Relaxed surfaces of Cr2B2Au (I-4m2)

Miller indices refer to the conventional cell with roughly a = 2.9 Å, c = 23.8 Å. A slab's termination, or an adsorbate's site, needn't be the most stable one. Unless it was free, the lattice is the bulk crystal's, which may come from another functional.

A (001) slab (4 Au, 8 B and 8 Cr atoms), relaxed in r2SCAN:
20
Lattice="4.1886 0 0 0 4.203 0 0 0 24.0622" pbc="T T F"
Au 0 0 7.094
Au 2.094 2.102 7.094
Cr 2.094 0 8.97
Cr 0 2.102 8.97
B 0 0 9.654
B 2.094 2.102 9.654
B 1.047 1.051 10.597
B 3.141 3.152 10.597
Cr 3.141 1.051 11.218
Cr 1.047 3.152 11.218
Cr 1.047 1.051 12.844
Cr 3.141 3.152 12.844
B 3.141 1.051 13.465
B 1.047 3.152 13.465
B 0 0 14.409
B 2.094 2.102 14.409
Cr 2.094 0 15.092
Cr 0 2.102 15.092
Au 0 0 16.969
Au 2.094 2.102 16.969
